Relaxed surfaces of BaLa2O4 (Pnma)

Miller indices refer to the conventional cell with roughly a = 10.7 Å, b = 3.7 Å, c = 12.6 Å. A slab's termination, or an adsorbate's site, needn't be the most stable one. Unless it was free, the lattice is the bulk crystal's, which may come from another functional.

A (101) slab (8 Ba, 16 La and 32 O atoms), relaxed in r2SCAN with the first 30 atoms held:
56
Lattice="3.7028 0 0 0 16.5791 0 0 0 33.1157" pbc="T T F"
La 0.926 8.781 12.226
O 0.926 0.276 12.631
Ba 2.777 5.158 12.98
O 2.777 13.373 13.527
La 2.777 1.66 13.606
O 2.777 9.515 13.752
O 0.926 7.065 13.903
La 0.926 14.919 14.049
O 0.926 3.206 14.127
Ba 0.926 11.421 14.674
O 2.777 16.303 15.023
La 2.777 7.798 15.428
O 2.777 5.49 16.076
O 0.926 13.9 16.218
La 0.926 4.064 16.377
O 2.777 11.029 16.74
O 2.777 2.422 17.009
O 0.926 8.057 17.039
Ba 0.926 0.32 17.056
La 2.777 13.369 17.575
La 0.926 10.135 18.256
O 0.926 4.503 18.822
Ba 2.777 6.605 18.775
O 2.777 15.447 18.792
O 0.926 12.475 19.091
La 2.777 2.861 19.454
O 2.777 9.604 19.613
O 0.926 1.434 19.754
La 0.926 15.706 20.403
O 0.926 7.201 20.808
O 0.926 7.64 8.333
La 0.926 13.875 8.383
O 2.777 15.203 8.387
O 2.777 12.135 8.848
O 2.777 4.285 8.903
Ba 0.926 10.012 8.968
La 2.777 6.613 9.225
La 0.926 3.489 10.028
O 2.777 8.7 10.632
O 0.926 14.198 10.693
Ba 2.777 16.295 10.697
O 0.926 5.596 11.001
O 2.777 2.455 11.317
La 2.777 12.496 11.319
O 0.926 11.134 11.637
Ba 2.777 12.062 21.199
O 2.777 0.016 21.837
O 2.777 3.606 21.835
La 2.777 8.702 21.829
O 0.926 10.194 22.104
La 0.926 5.476 22.235
O 0.926 14.094 22.199
Ba 0.926 1.794 22.716
O 2.777 6.566 23.015
La 2.777 15.153 23.622
O 0.926 16.331 24.263
